Relaxed point defects in LaTiTaO6 (P312)

Each is one defect in a periodic cell, named by the atoms that it adds and removes. Nearby atoms may have rearranged, and its site needn't be the most stable one. Unless it was free, the lattice is the bulk crystal's, which may come from another functional.

One O vacancy (La8O47Ta8Ti8), relaxed in r2SCAN:
71
Lattice="0 0 10.3337 10.4328 0 0 -5.2164 9.0351 0" pbc="T T T"
La 0.304 0.054 0.012
La 2.5 4.338 0.016
La -2.55 4.683 0.015
La -0.286 8.996 0.046
O 1.6 2.479 1.426
O -3.615 6.466 1.41
O 6.995 0.012 1.485
O 9.442 1.585 1.453
O 4.27 1.78 1.498
O 6.866 2.951 1.471
O -0.562 4.383 1.456
O 4.51 4.617 1.473
O 1.69 6.159 1.49
O -0.968 7.191 1.476
O 4.212 7.515 1.467
Ta 7.773 1.532 2.474
Ti 0.017 2.904 2.545
Ti 5.189 3.085 2.54
Ta 5.209 6.127 2.522
Ti 2.563 7.553 2.45
Ta 0.014 5.936 2.627
Ti -2.565 7.511 2.719
Ta 2.672 1.478 2.783
O -1.571 2.769 3.633
O 0.801 4.358 3.591
O 5.917 4.652 3.602
O 8.274 0.026 3.68
O 0.976 1.513 3.675
O 6.193 1.852 3.674
O 3.636 2.909 3.711
O -1.59 6.063 3.716
O 3.623 6.363 3.662
O 0.993 7.245 3.688
O -4.213 7.479 3.65
O -1.786 9 3.74
La 5.505 0.035 5.176
La 7.746 4.342 5.167
La 2.665 4.721 5.175
La 4.934 8.978 5.18
O 1.794 0.011 6.649
O 1.638 2.95 6.645
O -0.699 4.614 6.645
O 4.244 1.581 6.68
O -0.963 1.788 6.673
O 6.822 2.681 6.676
O 4.609 4.393 6.654
O 6.873 6.154 6.673
O 1.61 6.308 6.654
O 4.215 7.189 6.654
O -1.004 7.505 6.683
O 2.163 9 6.691
Ta 2.551 1.53 7.655
Ti -0.019 3.104 7.699
Ta -0.024 6.122 7.735
Ti -2.678 7.553 7.654
Ti 5.228 2.914 7.775
Ta 5.217 5.925 7.79
Ta 7.877 1.486 7.902
Ti 2.651 7.506 7.874
O 0.937 1.836 8.824
O 3.599 2.773 8.832
O -1.647 2.928 8.849
O 5.928 4.407 8.844
O 0.616 4.609 8.833
O 3.542 6.073 8.847
O -1.646 6.345 8.848
O 6.154 7.282 8.84
O 1.002 7.435 8.848
O 2.995 0.025 8.899
O 6.192 1.572 8.874
O 3.457 9 8.879
